Relaxed structures: Y15TaIr12Au4

A second Ta atom was put on Y sites at different distances from the first, in Ta-doped Y4Ir3Au. All runs used one cell of 32 atoms, in which the atoms and the lattice relaxed.

Y15TaIr12Au4 (I4mm), relaxed in r2SCAN:
{"group": "I4mm", "cell": {"a": 6.842, "c": 28.077}, "sites": [["Au", "8c", 0.2304, 0.2304, 0.2458], ["Ir", "8c", 0.2329, 0.2329, 0.1267], ["Ir", "8c", 0.247, 0.247, 0.5013], ["Ir", "8c", 0.2473, 0.2473, 0.8772], ["Ta", "2a", 0, 0, 0.1751], ["Y", "2a", 0, 0, 0.0584], ["Y", "2a", 0, 0, 0.3195], ["Y", "2a", 0, 0, 0.4398], ["Y", "2a", 0, 0, 0.5629], ["Y", "2a", 0, 0, 0.6839], ["Y", "2a", 0, 0, 0.8151], ["Y", "2a", 0, 0, 0.9386], ["Y", "4b", 0, 0.5, 0.062], ["Y", "4b", 0, 0.5, 0.1828], ["Y", "4b", 0, 0.5, 0.3172], ["Y", "4b", 0, 0.5, 0.4395]]}

Y15TaIr12Au4 (I4mm), relaxed in PBEsol:
{"group": "I4mm", "cell": {"a": 6.794, "c": 27.706}, "sites": [["Au", "8c", 0.2303, 0.2303, 0.2459], ["Ir", "8c", 0.2338, 0.2338, 0.1264], ["Ir", "8c", 0.2468, 0.2468, 0.8774], ["Ir", "8c", 0.2469, 0.2469, 0.5013], ["Ta", "2a", 0, 0, 0.1757], ["Y", "2a", 0, 0, 0.0583], ["Y", "2a", 0, 0, 0.3197], ["Y", "2a", 0, 0, 0.4397], ["Y", "2a", 0, 0, 0.5628], ["Y", "2a", 0, 0, 0.6839], ["Y", "2a", 0, 0, 0.815], ["Y", "2a", 0, 0, 0.9387], ["Y", "4b", 0, 0.5, 0.0618], ["Y", "4b", 0, 0.5, 0.1828], ["Y", "4b", 0, 0.5, 0.3172], ["Y", "4b", 0, 0.5, 0.4394]]}

Y7TaIr6Au2 (I4mm), close pair, relaxed in r2SCAN:
{"group": "I4mm", "cell": {"a": 6.856, "c": 27.717}, "sites": [["Au", "8c", 0.2336, 0.2336, 0.2444], ["Ir", "8c", 0.222, 0.222, 0.1219], ["Ir", "8c", 0.2344, 0.2344, 0.0062], ["Ir", "8c", 0.25, 0.25, 0.3786], ["Ta", "2a", 0, 0, 0.0576], ["Ta", "2a", 0, 0, 0.1755], ["Y", "2a", 0, 0, 0.3195], ["Y", "2a", 0, 0, 0.4416], ["Y", "2a", 0, 0, 0.5626], ["Y", "2a", 0, 0, 0.6824], ["Y", "2a", 0, 0, 0.8154], ["Y", "2a", 0, 0, 0.9379], ["Y", "4b", 0, 0.5, 0.0618], ["Y", "4b", 0, 0.5, 0.1813], ["Y", "4b", 0, 0.5, 0.3177], ["Y", "4b", 0, 0.5, 0.4407]]}

Y7TaIr6Au2 (I4mm), close pair, relaxed in PBEsol:
{"group": "I4mm", "cell": {"a": 6.803, "c": 27.426}, "sites": [["Au", "8c", 0.2338, 0.2338, 0.2447], ["Ir", "8c", 0.2234, 0.2234, 0.122], ["Ir", "8c", 0.2352, 0.2352, 0.0059], ["Ir", "8c", 0.2498, 0.2498, 0.8786], ["Ta", "2a", 0, 0, 0.0578], ["Ta", "2a", 0, 0, 0.1762], ["Y", "2a", 0, 0, 0.3195], ["Y", "2a", 0, 0, 0.4413], ["Y", "2a", 0, 0, 0.5625], ["Y", "2a", 0, 0, 0.6823], ["Y", "2a", 0, 0, 0.8154], ["Y", "2a", 0, 0, 0.9378], ["Y", "4b", 0, 0.5, 0.0617], ["Y", "4b", 0, 0.5, 0.1815], ["Y", "4b", 0, 0.5, 0.3176], ["Y", "4b", 0, 0.5, 0.4405]]}

Y7TaIr6Au2 (I4/mmm), middle pair, relaxed in r2SCAN:
{"group": "I4/mmm", "cell": {"a": 6.845, "c": 27.785}, "sites": [["Au", "8h", 0.2192, 0.2192, 0], ["Ir", "8f", 0.25, 0.25, 0.25], ["Ir", "16m", 0.2339, 0.2339, 0.1228], ["Ta", "4e", 0, 0, 0.0746], ["Y", "4e", 0, 0, 0.192], ["Y", "4e", 0, 0, 0.3132], ["Y", "4e", 0, 0, 0.4356], ["Y", "8g", 0, 0.5, 0.0659], ["Y", "8g", 0, 0.5, 0.1883]]}

Y7TaIr6Au2 (I4/mmm), middle pair, relaxed in PBEsol:
{"group": "I4/mmm", "cell": {"a": 6.797, "c": 27.426}, "sites": [["Au", "8h", 0.2187, 0.2187, 0], ["Ir", "8f", 0.25, 0.25, 0.25], ["Ir", "16m", 0.2352, 0.2352, 0.123], ["Ta", "4e", 0, 0, 0.074], ["Y", "4e", 0, 0, 0.1918], ["Y", "4e", 0, 0, 0.3131], ["Y", "4e", 0, 0, 0.4356], ["Y", "8g", 0, 0.5, 0.0657], ["Y", "8g", 0, 0.5, 0.1883]]}

Y7TaIr6Au2 (Imm2), far pair, relaxed in r2SCAN:
{"group": "Imm2", "cell": {"a": 6.783, "b": 6.878, "c": 27.846}, "sites": [["Au", "8e", 0.2235, 0.2659, 0.7561], ["Ir", "8e", 0.2287, 0.2361, 0.4934], ["Ir", "8e", 0.2454, 0.2501, 0.1215], ["Ir", "8e", 0.2496, 0.2803, 0.8777], ["Ta", "2a", 0, 0, 0.4396], ["Ta", "2b", 0, 0.5, 0.8267], ["Y", "2a", 0, 0, 0.0591], ["Y", "2a", 0, 0, 0.1827], ["Y", "2a", 0, 0, 0.3161], ["Y", "2a", 0, 0, 0.5611], ["Y", "2a", 0, 0, 0.683], ["Y", "2a", 0, 0, 0.8214], ["Y", "2a", 0, 0, 0.9391], ["Y", "2b", 0, 0.5, 0.0602], ["Y", "2b", 0, 0.5, 0.1844], ["Y", "2b", 0, 0.5, 0.3158], ["Y", "2b", 0, 0.5, 0.4354], ["Y", "2b", 0, 0.5, 0.5581], ["Y", "2b", 0, 0.5, 0.68], ["Y", "2b", 0, 0.5, 0.9423]]}

Y7TaIr6Au2 (Imm2), far pair, relaxed in PBEsol:
{"group": "Imm2", "cell": {"a": 6.766, "b": 6.799, "c": 27.511}, "sites": [["Au", "8e", 0.223, 0.2656, 0.7558], ["Ir", "8e", 0.229, 0.2369, 0.4937], ["Ir", "8e", 0.2446, 0.2503, 0.1215], ["Ir", "8e", 0.2496, 0.2213, 0.3777], ["Ta", "2a", 0, 0, 0.4396], ["Ta", "2b", 0, 0.5, 0.8261], ["Y", "2a", 0, 0, 0.0591], ["Y", "2a", 0, 0, 0.1829], ["Y", "2a", 0, 0, 0.3158], ["Y", "2a", 0, 0, 0.5615], ["Y", "2a", 0, 0, 0.6829], ["Y", "2a", 0, 0, 0.8214], ["Y", "2a", 0, 0, 0.9392], ["Y", "2b", 0, 0.5, 0.0602], ["Y", "2b", 0, 0.5, 0.1844], ["Y", "2b", 0, 0.5, 0.3157], ["Y", "2b", 0, 0.5, 0.4356], ["Y", "2b", 0, 0.5, 0.5585], ["Y", "2b", 0, 0.5, 0.6799], ["Y", "2b", 0, 0.5, 0.9423]]}
